Relaxed structures from a DFT study of these cases:
- HfCl4 adsorbed on a full inhibitor layer of acetylacetone (enol) (bound by Hacac + OH* → C5H7O2* + H2O; 4.1 per nm²) on amorphous MoO3 with 4.1 OH per nm² (a model of molybdenum's native oxide)
- the reaction [C5H7O2]* + HfCl4 → Cl* + [C5H7O2]HfCl3* at a full inhibitor layer of acetylacetone (enol) (bound by Hacac + OH* → C5H7O2* + H2O; 4.1 per nm²) on amorphous MoO3 with 4.1 OH per nm² (a model of molybdenum's native oxide)
- HfCl4 adsorbed on a full inhibitor layer of acetylacetone (enol) (bound by Hacac + OH* → C5H7O2* + H2O; 4.1 per nm²), less one molecule per cell, on amorphous MoO3 with 4.1 OH per nm² (a model of molybdenum's native oxide)
- the reaction O-H* + HfCl4 → O-HfCl3* + HCl at a full inhibitor layer of acetylacetone (enol) (bound by Hacac + OH* → C5H7O2* + H2O; 4.1 per nm²), less one molecule per cell, on amorphous MoO3 with 4.1 OH per nm² (a model of molybdenum's native oxide)
- the reaction [C5H7O2]* + HfCl4 → Cl* + [C5H7O2]HfCl3* at a full inhibitor layer of acetylacetone (enol) (bound by Hacac + OH* → C5H7O2* + H2O; 4.1 per nm²), less one molecule per cell, on amorphous MoO3 with 4.1 OH per nm² (a model of molybdenum's native oxide)

They can include metastable forms and reference structures, such as a clean host or a free molecule. Learned potentials proposed many of the starting structures, and made any amorphous part.

A slab (C25Cl4H36HfMo24O80), relaxed in r2SCAN+rVV10 with the first 43 atoms held:
170
Lattice="13 0 0 -6.5 11.2583 0 0 0 32.5" pbc="T T F"
O -2.151 4.494 6
O -0.95 9.185 7.229
O 8.567 1.091 7.396
Mo -2.117 4.834 7.626
O -1.539 6.527 7.747
O 6.435 5.624 7.984
O 9.152 5.327 8.115
O -0.499 4.087 8.322
O 10.257 3.019 8.43
O 5.813 8.746 8.506
O 2.169 2.164 8.592
O 3.189 4.625 8.637
Mo -1.074 8.255 8.609
O 0.763 7.199 8.722
Mo 8.963 1.84 8.828
O 2.924 8.847 8.979
O 7.749 3.328 9.081
Mo 7.602 5.463 9.164
O -2.623 8.65 9.317
O 4.824 2.537 9.488
Mo 2.947 3.269 9.6
O 0.022 9.267 9.84
O 9.829 0.616 9.915
O -0.38 1.605 9.937
O 7.693 7.056 9.885
Mo 1.635 8.255 9.87
Mo -0.291 3.282 9.985
O -5.095 9.765 10.029
O 7.378 1.193 10.089
Mo 6.277 8.704 10.109
O -2.503 11.09 10.23
Mo 6.331 2.698 10.397
O 1.331 3.843 10.587
O 6.424 4.612 10.554
O -1.199 6.78 10.633
O 5.244 7.024 10.683
O 5.21 9.742 10.908
Mo -3.538 9.984 10.949
O 9.081 5.018 10.977
O -1.529 3.874 11.064
O 2.178 7.141 11.236
O 3.85 4.557 11.278
O 2.118 9.838 11.312
O 3.029 2.071 11.482
Mo 9.016 0.251 11.616
O 9.118 2.443 11.675
Mo 4.896 5.773 11.918
O -2.697 8.592 12.024
O 5.961 2.443 12.05
Mo 9.671 4.046 12.266
Mo -1.526 7.185 12.269
O -4.098 10.889 12.358
O 7.338 8.405 12.553
O 10.309 0.199 12.675
O 7.526 0.545 12.815
O 0.103 7.712 12.782
O -2.114 5.625 12.871
O 0.775 1.887 13.009
Mo 2.762 1.661 13.138
O 6.128 5.209 13.052
O 3.888 6.681 13.121
Mo 1.95 7.004 13.211
O 11.106 2.991 13.512
O 4.5 0.805 13.59
O 8.567 4.329 13.59
O 1.447 5.471 13.71
Mo 6.253 1.19 13.95
O 3.129 3.077 13.966
Mo -0.576 2.096 14.21
Mo 7.351 8.374 14.275
O 2.071 8.058 14.534
O 6.48 2.841 14.61
O -1.864 7.47 14.646
O 7.446 6.682 14.819
O 11.758 0.487 14.898
O 2.054 0.653 14.935
O 5.908 9.149 14.857
Mo 6.919 4.732 14.991
O -4.27 9.25 15.148
O 6.608 0.25 15.295
O 0.009 2.961 15.523
O -2.246 5.007 15.721
O 5.437 5.07 15.746
H 3.009 5.658 15.817
O 0.165 5.995 16.105
Mo -1.726 6.558 16.122
Mo -3.95 10.812 16.227
O -2.287 10.902 16.206
O 7.955 4.449 16.3
H 2.006 4.355 16.428
Mo 5.398 10.712 16.462
C 2.367 5.359 16.648
C 1.226 6.312 16.78
O 4.208 9.617 16.947
O -3.422 7.14 16.995
O -0.81 8.291 17.046
H 1.548 10.201 17.032
O 7.013 10.258 16.953
H 5.648 1.556 17.164
H 6.932 6.597 17.295
O 2.102 1.204 17.393
H 5.642 3.303 17.39
C 0.375 8.498 17.429
H 2.988 5.376 17.545
C 1.35 7.481 17.494
O 11.644 0.869 17.617
C 0.778 9.899 17.746
H -0.075 10.563 17.663
C 5.313 2.351 17.83
H 4.227 2.374 17.898
H 2.329 7.728 17.88
H 7.382 8.195 17.866
C 8.918 6.727 18.032
C 7.481 7.129 18.073
H 10.896 1.104 18.208
H 0.39 2.977 18.217
O -1.353 5.848 18.195
O -3.778 9.993 18.152
C 1.682 1.343 18.6
H 1.2 9.962 18.749
H 1.975 3.441 18.787
C 1.176 2.708 18.927
H 7.035 6.887 19.037
O 7.136 1.696 19.149
C 5.962 2.218 19.148
C -2.174 5.631 19.119
C 9.468 6.001 19.066
H 3.483 9.364 19.264
C -4.24 10.328 19.289
O 9.835 1.637 19.447
C 1.709 0.331 19.547
H 0.8 2.769 19.947
H 8.831 5.736 19.896
H -1.561 3.86 20.095
H -3.47 8.533 20.149
H 4.439 3.258 20.226
C 5.352 2.688 20.327
C -1.648 4.925 20.336
H 2.365 8.523 20.335
C 3.286 9.102 20.313
H 7.811 8.837 20.442
C -4.2 9.304 20.375
Cl -1.147 10.466 20.352
H 1.351 0.54 20.545
Mo 8.555 1.898 20.543
H -0.65 5.3 20.565
H 4.123 8.51 20.677
O 8.358 3.555 20.765
O 1.978 10.982 20.994
C 3.145 10.371 21.06
H -2.305 5.032 21.196
H -3.972 9.765 21.336
C 5.754 2.329 21.594
O 6.782 1.523 21.8
C 4.191 10.907 21.789
H 5.069 10.296 21.939
O 9.74 1.771 22.192
Cl 0.67 8.266 22.406
Hf 0.158 10.56 22.355
C 10.609 0.872 22.468
H 4.215 3.453 22.565
C 5.051 2.802 22.81
H 4.704 1.95 23.398
H 5.77 3.34 23.433
H -1.109 2.237 23.473
H 12.384 0.519 23.622
C 11.545 1.208 23.572
Cl -1.778 10.63 23.706
Cl 1.609 11.152 24.18
H 10.98 1.142 24.507

A slab (C25Cl4H36HfMo24O80), relaxed in r2SCAN+rVV10 with the first 43 atoms held:
170
Lattice="13 0 0 -6.5 11.2583 0 0 0 32.5" pbc="T T F"
O -2.151 4.494 6
O -0.95 9.185 7.229
O 8.567 1.091 7.396
Mo -2.117 4.834 7.626
O -1.539 6.527 7.747
O 6.435 5.624 7.984
O 9.152 5.327 8.115
O -0.499 4.087 8.322
O 10.257 3.019 8.43
O 5.813 8.746 8.506
O 2.169 2.164 8.592
O 3.189 4.625 8.637
Mo -1.074 8.255 8.609
O 0.763 7.199 8.722
Mo 8.963 1.84 8.828
O 2.924 8.847 8.979
O 7.749 3.328 9.081
Mo 7.602 5.463 9.164
O -2.623 8.65 9.317
O 4.824 2.537 9.488
Mo 2.947 3.269 9.6
O 0.022 9.267 9.84
O 9.829 0.616 9.915
O -0.38 1.605 9.937
O 7.693 7.056 9.885
Mo 1.635 8.255 9.87
Mo -0.291 3.282 9.985
O -5.095 9.765 10.029
O 7.378 1.193 10.089
Mo 6.277 8.704 10.109
O -2.503 11.09 10.23
Mo 6.331 2.698 10.397
O 1.331 3.843 10.587
O 6.424 4.612 10.554
O -1.199 6.78 10.633
O 5.244 7.024 10.683
O 5.21 9.742 10.908
Mo -3.538 9.984 10.949
O 9.081 5.018 10.977
O -1.529 3.874 11.064
O 2.178 7.141 11.236
O 3.85 4.557 11.278
O 2.118 9.838 11.312
O 2.996 2.074 11.44
Mo 9.016 0.252 11.636
O 9.168 2.428 11.625
Mo 4.905 5.77 11.918
O 5.951 2.44 12.048
O -2.673 8.621 12.043
Mo 9.7 4.026 12.236
Mo -1.518 7.199 12.263
O -4.117 10.901 12.347
O 7.424 8.318 12.387
O 10.29 0.197 12.724
O 7.52 0.572 12.841
O 0.102 7.724 12.783
O 0.691 1.955 12.916
O -2.154 5.671 12.901
O 6.14 5.214 13.047
Mo 2.675 1.672 13.084
O 3.896 6.685 13.117
Mo 1.994 7.101 13.219
O 11.157 3.061 13.537
O 4.432 0.843 13.573
O 8.588 4.191 13.571
Mo 6.192 1.201 13.943
O 3.048 3.069 13.944
O 1.466 5.646 13.896
Mo 7.463 8.175 14.114
Mo -0.476 2.303 14.288
O 2.132 8.294 14.415
O 6.409 2.855 14.606
O 7.858 6.498 14.639
O 5.902 8.494 14.647
O -1.81 7.546 14.729
O 1.712 0.718 14.787
Mo 7.035 4.724 14.975
O -4.329 9.308 15.068
O 6.472 0.246 15.302
O 0.274 3.443 15.25
O 11.703 1.082 15.519
O 5.615 5.275 15.732
O -1.983 5.087 15.877
H 2.586 5.69 16.06
Mo -4.262 10.881 16.074
Mo -1.688 6.706 16.235
O 8.017 4.297 16.294
O -2.636 11.238 16.256
O 0.27 6.473 16.384
O 6.679 10.303 16.513
H 3.373 7.212 16.554
H 5.734 1.84 16.815
C 2.592 6.492 16.796
O -3.501 7.14 16.932
C 1.257 7.162 16.86
O 4.013 10.008 16.898
Mo 5.229 11.164 16.957
H 5.005 3.462 17.1
O 1.557 1.351 17.154
O -1.23 8.576 17.28
H 7.232 8.252 17.354
C 1.12 8.409 17.432
H 6.929 6.533 17.527
C 5.477 2.591 17.556
C -0.109 9.065 17.609
H 1.589 3.812 17.706
H 2.027 8.935 17.691
H 2.817 6.064 17.78
O 10.253 1.23 18.011
C 7.428 7.39 17.99
H -0.997 10.961 17.981
H 0.782 10.967 18.008
C 8.89 7.105 18.069
O -4.225 10.249 18.067
C 1.939 1.796 18.28
H 4.764 2.138 18.256
C -0.11 10.403 18.273
O 7.631 2.135 18.378
C 6.657 2.976 18.351
O -1.408 6.153 18.39
C 1.505 3.188 18.597
O 9.764 3.856 18.559
O 12.406 0.15 18.744
H -6.203 11.037 18.794
H 0.44 3.167 18.855
H 5.884 4.874 18.929
H 6.998 7.568 18.975
Mo 9.455 2.316 19.109
C 6.647 4.138 19.14
C -3.752 10.895 19.081
C 2.661 1.019 19.204
C -3.498 6.798 19.265
H 2.06 3.611 19.434
C -2.175 6.313 19.368
H -0.118 10.279 19.361
H 2.674 9.455 19.741
H -2.473 9.359 19.753
H 3.04 1.48 20.106
H 8.913 6.859 20.168
C -3.194 10.058 20.18
C 7.34 4.229 20.323
O 11.023 2.365 20.398
O 8.853 0.828 20.612
H -3.995 9.45 20.612
O 8.194 3.297 20.705
H -0.614 5.661 20.67
C -1.671 5.913 20.725
H 6.668 6.194 20.794
C 2.683 9.728 20.804
C 3.208 11.109 20.897
H 0.647 1.399 21.035
H -2.731 10.666 20.953
Cl 5.745 1.395 21.065
C 11.551 1.433 21.102
H -2.227 5.042 21.087
C 11.002 0.146 21.233
H 1.659 9.672 21.166
C 7.046 5.309 21.302
H 3.314 9.021 21.338
H -1.825 6.717 21.449
H 5.137 10.621 21.621
C -0.136 1.754 21.716
H -0.029 2.83 21.834
H 7.932 5.544 21.891
H 6.282 4.96 22.001
Hf 7.736 1.837 22.38
H -0.014 1.249 22.673
Cl 9.825 2.626 23.275
Cl 1.275 11.039 23.513
Cl 6.506 3.141 23.898

A slab (C25H36Mo24O80), relaxed in r2SCAN+rVV10 with the first 43 atoms held:
165
Lattice="13 0 0 -6.5 11.2583 0 0 0 30" pbc="T T F"
O -2.151 4.494 6
O -0.95 9.185 7.229
O 8.567 1.091 7.396
Mo -2.117 4.834 7.626
O -1.539 6.527 7.747
O 6.435 5.624 7.984
O 9.152 5.327 8.115
O -0.499 4.087 8.322
O 10.257 3.019 8.43
O 5.813 8.746 8.506
O 2.169 2.164 8.592
O 3.189 4.625 8.637
Mo -1.074 8.255 8.609
O 0.763 7.199 8.722
Mo 8.963 1.84 8.828
O 2.924 8.847 8.979
O 7.749 3.328 9.081
Mo 7.602 5.463 9.164
O -2.623 8.65 9.317
O 4.824 2.537 9.488
Mo 2.947 3.269 9.6
O 0.022 9.267 9.84
O 9.829 0.616 9.915
O -0.38 1.605 9.937
O 7.693 7.056 9.885
Mo 1.635 8.255 9.87
Mo -0.291 3.282 9.985
O -5.095 9.765 10.029
O 7.378 1.193 10.089
Mo 6.277 8.704 10.109
O -2.503 11.09 10.23
Mo 6.331 2.698 10.397
O 1.331 3.843 10.587
O 6.424 4.612 10.554
O -1.199 6.78 10.633
O 5.244 7.024 10.683
O 5.21 9.742 10.908
Mo -3.538 9.984 10.949
O 9.081 5.018 10.977
O -1.529 3.874 11.064
O 2.178 7.141 11.236
O 3.85 4.557 11.278
O 2.118 9.838 11.312
O 3.023 2.077 11.435
Mo 9.009 0.253 11.633
O 9.155 2.431 11.621
Mo 4.904 5.771 11.916
O 5.955 2.441 12.049
O -2.668 8.628 12.043
Mo 9.697 4.023 12.236
Mo -1.521 7.2 12.261
O 7.446 8.313 12.348
O -4.115 10.908 12.345
O 10.288 0.202 12.712
O 0.098 7.708 12.799
O 7.518 0.568 12.855
O 0.72 1.987 12.874
O -2.163 5.683 12.912
O 6.15 5.223 13.036
Mo 2.69 1.678 13.076
O 3.895 6.681 13.119
Mo 1.995 7.093 13.227
O 11.147 3.054 13.524
O 4.441 0.84 13.579
O 8.589 4.192 13.576
O 3.07 3.071 13.941
O 1.473 5.644 13.921
Mo 6.196 1.204 13.958
Mo 7.473 8.18 14.077
Mo -0.475 2.268 14.238
O 2.128 8.294 14.415
O 6.421 2.862 14.615
O 7.863 6.51 14.622
O 5.904 8.498 14.587
O -1.854 7.612 14.743
O 1.706 0.724 14.773
Mo 7.031 4.737 14.966
O -4.319 9.318 15.027
O 6.464 0.258 15.327
O 11.781 0.888 15.285
O 0.227 3.352 15.303
O 5.596 5.29 15.692
O -1.962 5.179 15.922
H 2.575 5.865 16.113
Mo -4.314 10.872 16.061
O 3.8 0.003 16.31
O 8.004 4.364 16.309
Mo -1.706 6.807 16.261
O 0.258 6.628 16.401
O 6.695 10.221 16.503
H 3.349 7.37 16.675
O 3.98 9.912 16.652
Mo 5.182 11.065 16.817
H 5.789 1.975 16.884
C 2.564 6.641 16.875
C 1.226 7.306 16.927
O -3.536 7.195 16.977
O 1.417 1.279 17.176
H 5.234 3.635 17.229
O -1.278 8.702 17.28
H 7.118 8.112 17.385
C 1.064 8.535 17.536
O 10.442 1.325 17.569
H 6.907 6.375 17.568
C 5.567 2.691 17.67
H 1.557 3.767 17.694
C -0.174 9.189 17.658
H 2.762 6.177 17.848
H 1.955 9.058 17.856
C 7.362 7.262 18.021
H 0.636 11.14 17.963
C 8.838 7.054 18.093
O -4.25 10.197 18.08
H -1.138 11.038 18.078
O 7.81 2.223 18.242
C 1.824 1.746 18.283
H 4.749 2.304 18.284
C -0.201 10.538 18.31
O 10.026 3.89 18.36
O -1.395 6.3 18.432
C 6.757 2.926 18.521
C 1.398 3.147 18.578
O 5.668 11.157 18.701
Mo 9.678 2.32 18.805
H 0.318 3.155 18.762
H 6.519 10.714 18.812
H 6.931 7.407 19.013
C -3.808 10.862 19.081
C 2.576 0.989 19.198
C -3.554 6.708 19.286
H 1.91 3.562 19.446
C -2.201 6.331 19.391
H -0.093 10.426 19.394
C 6.71 3.789 19.608
H 5.806 4.365 19.747
H -2.451 9.394 19.763
O 9.14 0.509 19.876
H 2.943 1.464 20.097
O 11.196 2.252 20.115
H 8.827 6.659 20.172
C -3.216 10.046 20.186
H 2.438 9.233 20.442
O 8.756 3.125 20.584
C 7.683 3.804 20.613
H -3.985 9.391 20.604
C -1.685 5.867 20.727
H -1.888 4.794 20.813
H -0.607 6.018 20.777
C 3.144 11.184 20.871
H 0.616 1.573 21.041
H -2.798 10.672 20.973
C 11.514 1.488 21.106
C 2.485 9.909 21.299
C 10.777 0.409 21.551
H -2.18 6.375 21.556
H 1.453 10.121 21.588
C -0.182 1.844 21.74
H 6.626 5.297 21.761
H -0.125 2.923 21.895
C 7.448 4.593 21.867
H 8.364 5.12 22.137
H 3.003 9.427 22.125
H 4.654 11.109 22.395
H -0.027 1.317 22.679
H 7.222 3.902 22.683

A slab (C25H36Mo24O80), relaxed in r2SCAN+rVV10 with the first 43 atoms held:
165
Lattice="13 0 0 -6.5 11.2583 0 0 0 30" pbc="T T F"
O -2.151 4.494 6
O -0.95 9.185 7.229
O 8.567 1.091 7.396
Mo -2.117 4.834 7.626
O -1.539 6.527 7.747
O 6.435 5.624 7.984
O 9.152 5.327 8.115
O -0.499 4.087 8.322
O 10.257 3.019 8.43
O 5.813 8.746 8.506
O 2.169 2.164 8.592
O 3.189 4.625 8.637
Mo -1.074 8.255 8.609
O 0.763 7.199 8.722
Mo 8.963 1.84 8.828
O 2.924 8.847 8.979
O 7.749 3.328 9.081
Mo 7.602 5.463 9.164
O -2.623 8.65 9.317
O 4.824 2.537 9.488
Mo 2.947 3.269 9.6
O 0.022 9.267 9.84
O 9.829 0.616 9.915
O -0.38 1.605 9.937
O 7.693 7.056 9.885
Mo 1.635 8.255 9.87
Mo -0.291 3.282 9.985
O -5.095 9.765 10.029
O 7.378 1.193 10.089
Mo 6.277 8.704 10.109
O -2.503 11.09 10.23
Mo 6.331 2.698 10.397
O 1.331 3.843 10.587
O 6.424 4.612 10.554
O -1.199 6.78 10.633
O 5.244 7.024 10.683
O 5.21 9.742 10.908
Mo -3.538 9.984 10.949
O 9.081 5.018 10.977
O -1.529 3.874 11.064
O 2.178 7.141 11.236
O 3.85 4.557 11.278
O 2.118 9.838 11.312
O 3.041 2.072 11.474
Mo 9.016 0.251 11.618
O 9.114 2.443 11.686
Mo 4.897 5.772 11.915
O -2.693 8.602 12.029
O 5.964 2.439 12.05
Mo 9.666 4.048 12.271
Mo -1.524 7.193 12.264
O -4.103 10.893 12.354
O 7.35 8.378 12.511
O 10.307 0.199 12.677
O 7.522 0.535 12.82
O 0.101 7.713 12.796
O -2.124 5.65 12.883
O 0.784 1.917 12.979
Mo 2.765 1.663 13.129
O 6.125 5.194 13.051
O 3.897 6.687 13.118
Mo 1.964 7.04 13.219
O 11.119 3.024 13.506
O 4.504 0.804 13.592
O 8.567 4.343 13.592
O 1.458 5.538 13.803
Mo 6.257 1.177 13.962
O 3.133 3.073 13.965
Mo -0.549 2.144 14.2
Mo 7.338 8.385 14.235
O 2.105 8.156 14.487
O 6.489 2.832 14.612
O -1.883 7.506 14.7
O 7.354 6.709 14.816
O 5.915 9.222 14.771
O 11.777 0.548 14.896
O 2.015 0.632 14.89
Mo 6.872 4.735 14.987
O -4.257 9.226 15.119
O 6.611 0.241 15.314
O 0.058 3.026 15.49
O -2.098 4.993 15.709
O 5.393 5.043 15.754
H 2.442 5.355 16.069
O 0.194 6.319 16.248
Mo -1.768 6.581 16.164
Mo -3.97 10.796 16.177
O -2.309 10.925 16.157
O 7.946 4.502 16.275
Mo 5.411 10.74 16.436
H 3.278 6.867 16.503
C 2.486 6.171 16.786
O 4.196 9.637 16.834
C 1.175 6.884 16.871
O 7.014 10.22 16.926
H 5.712 1.756 17.014
O -3.547 6.989 16.965
O 2.061 1.213 17.323
O -1.257 8.345 17.301
H 6.839 6.549 17.357
O 11.689 0.848 17.626
H 5.684 3.415 17.576
C 1.059 8.058 17.591
H 0.134 10.838 17.606
C -0.143 8.766 17.726
C 5.395 2.394 17.842
H 2.74 5.771 17.772
H 7.317 8.15 17.897
H 4.315 2.339 17.955
H 1.965 8.502 17.977
H 10.978 1.358 18.115
C 8.842 6.674 18.061
C 7.407 7.084 18.119
O -3.754 10.033 18.121
H 0.337 2.978 18.162
O -1.41 5.805 18.225
C -0.133 10.11 18.377
C 1.684 1.388 18.531
H 1.947 3.491 18.6
H -1.129 10.355 18.742
C 1.172 2.756 18.831
O 7.401 1.88 18.934
H 4.036 9.014 18.967
C 6.117 1.991 19.07
O 10.089 2.272 19.07
C 9.432 6.043 19.139
H 6.974 6.863 19.094
C -2.213 5.657 19.178
H 0.614 10.179 19.169
C -4.144 10.415 19.27
C 1.783 0.406 19.517
H 0.862 2.859 19.87
H 8.816 5.827 19.998
C 3.835 9.036 20.042
O 2.778 11.144 20.09
H -1.39 4.006 20.206
H 2.866 8.557 20.191
C 5.463 1.714 20.261
H 4.383 1.765 20.268
Mo 8.87 2.022 20.257
H -4.646 8.617 20.277
H -2.94 8.993 20.292
C -1.654 5.042 20.431
C -3.932 9.437 20.383
H 1.458 0.641 20.521
C 3.758 10.458 20.491
H 4.61 8.481 20.565
H -0.736 5.567 20.703
O 8.443 3.535 20.879
H -2.363 5.05 21.256
C 6.118 1.18 21.382
H -4.059 9.9 21.36
C 4.751 10.975 21.353
O 7.377 1.075 21.488
H 5.584 10.338 21.615
O 10.166 1.772 21.808
C 11.138 0.939 21.982
H 4.257 0.872 22.43
C 5.314 0.632 22.523
H -1.067 10.804 22.542
H -0.41 2.336 22.643
C 12.153 1.393 22.983
H -0.06 0.657 23.132
H 5.707 1.016 23.465
H 11.658 1.6 23.933

A slab (C25H36Mo24O80), relaxed in r2SCAN+rVV10 with the first 43 atoms held:
165
Lattice="13 0 0 -6.5 11.2583 0 0 0 30" pbc="T T F"
O -2.151 4.494 6
O -0.95 9.185 7.229
O 8.567 1.091 7.396
Mo -2.117 4.834 7.626
O -1.539 6.527 7.747
O 6.435 5.624 7.984
O 9.152 5.327 8.115
O -0.499 4.087 8.322
O 10.257 3.019 8.43
O 5.813 8.746 8.506
O 2.169 2.164 8.592
O 3.189 4.625 8.637
Mo -1.074 8.255 8.609
O 0.763 7.199 8.722
Mo 8.963 1.84 8.828
O 2.924 8.847 8.979
O 7.749 3.328 9.081
Mo 7.602 5.463 9.164
O -2.623 8.65 9.317
O 4.824 2.537 9.488
Mo 2.947 3.269 9.6
O 0.022 9.267 9.84
O 9.829 0.616 9.915
O -0.38 1.605 9.937
O 7.693 7.056 9.885
Mo 1.635 8.255 9.87
Mo -0.291 3.282 9.985
O -5.095 9.765 10.029
O 7.378 1.193 10.089
Mo 6.277 8.704 10.109
O -2.503 11.09 10.23
Mo 6.331 2.698 10.397
O 1.331 3.843 10.587
O 6.424 4.612 10.554
O -1.199 6.78 10.633
O 5.244 7.024 10.683
O 5.21 9.742 10.908
Mo -3.538 9.984 10.949
O 9.081 5.018 10.977
O -1.529 3.874 11.064
O 2.178 7.141 11.236
O 3.85 4.557 11.278
O 2.118 9.838 11.312
O 3.029 2.076 11.47
Mo 9.009 0.253 11.615
O 9.102 2.446 11.69
Mo 4.898 5.771 11.915
O 5.962 2.44 12.05
O -2.683 8.61 12.028
Mo 9.669 4.048 12.27
Mo -1.519 7.196 12.265
O -4.106 10.894 12.353
O 7.387 8.357 12.463
O 10.301 0.203 12.674
O 7.512 0.529 12.821
O 0.108 7.714 12.791
O -2.125 5.657 12.889
O 0.751 1.919 12.958
Mo 2.736 1.666 13.122
O 6.122 5.186 13.051
O 3.902 6.695 13.113
Mo 1.974 7.059 13.225
O 11.107 3.02 13.517
O 4.487 0.828 13.595
O 8.572 4.349 13.591
O 1.468 5.571 13.847
Mo 6.247 1.177 13.959
O 3.093 3.075 13.967
Mo -0.569 2.119 14.2
Mo 7.348 8.377 14.188
O 2.12 8.198 14.471
O 6.515 2.831 14.611
O -1.869 7.56 14.678
O 5.908 9.199 14.676
O 1.948 0.634 14.848
O 7.366 6.708 14.794
O 11.729 0.535 14.911
Mo 6.891 4.74 14.988
O -4.282 9.239 15.114
O 6.576 0.233 15.31
O 0.05 3.006 15.479
O -2.018 5.073 15.737
O 5.415 5.042 15.765
H 2.503 5.612 16.091
Mo -1.738 6.676 16.165
Mo -4.045 10.82 16.157
O -2.387 10.988 16.16
O 7.966 4.525 16.28
O 0.224 6.48 16.287
Mo 5.293 10.651 16.399
H 5.364 2.374 16.538
H 3.308 7.074 16.727
O 4.169 9.433 16.692
C 2.498 6.361 16.88
O -3.542 7.059 16.922
C 1.18 7.063 16.937
O 6.93 10.244 16.883
O 1.921 1.261 17.246
O -1.287 8.475 17.288
H 4.073 3.238 17.408
H 6.85 6.492 17.423
C 4.907 2.549 17.509
O 11.346 0.638 17.677
C 1.024 8.23 17.661
H 7.253 8.192 17.653
H -0.035 11.011 17.684
H 2.666 5.86 17.841
C -0.199 8.914 17.762
H 4.548 1.576 17.862
C 8.852 6.837 18.042
H 1.419 3.568 18.054
C 7.402 7.19 18.056
H 1.906 8.674 18.101
O -3.85 10.115 18.118
H 10.491 0.587 18.187
O -1.404 5.947 18.259
O 7.066 2.415 18.413
H -0.089 2.763 18.404
C -0.24 10.246 18.44
C 1.58 1.481 18.455
C 5.923 3.027 18.474
C 0.965 2.818 18.701
H -1.237 10.433 18.84
O 9.761 3.225 18.92
O 9.122 0.631 19.089
H 6.992 7.136 19.064
C -2.206 5.88 19.218
C -3.546 6.315 19.166
H 0.52 10.336 19.213
H 4.678 4.511 19.314
C -4.202 10.547 19.263
C 5.635 4.017 19.397
C 1.75 0.55 19.483
Mo 8.614 2.197 19.594
H 1.024 3.11 19.749
H 8.842 6.161 20.042
H -1.096 4.419 20.288
H -4.748 8.813 20.348
H -3.025 9.104 20.291
C 6.524 4.427 20.401
C -3.991 9.599 20.401
H 1.458 0.823 20.487
C -1.679 5.312 20.507
O 7.657 3.903 20.607
O 7.015 1.272 20.816
H -1.013 6.047 20.969
H 5.265 6.093 20.973
H -2.483 5.063 21.199
C 6.124 5.532 21.336
O 9.514 2.176 21.41
H -4.064 10.101 21.364
H 6.969 6.202 21.496
H 4.728 1.183 22.02
C 6.849 1.218 22.059
H -1.023 10.87 22.226
H 5.876 5.093 22.307
C 5.538 0.66 22.531
C 9.095 2.041 22.619
C 7.827 1.627 22.989
H 10.998 1.704 23.498
H 10.477 3.379 23.509
H 5.411 0.73 23.609
C 10.133 2.353 23.651
H 7.605 1.552 24.044
H 9.756 2.227 24.663
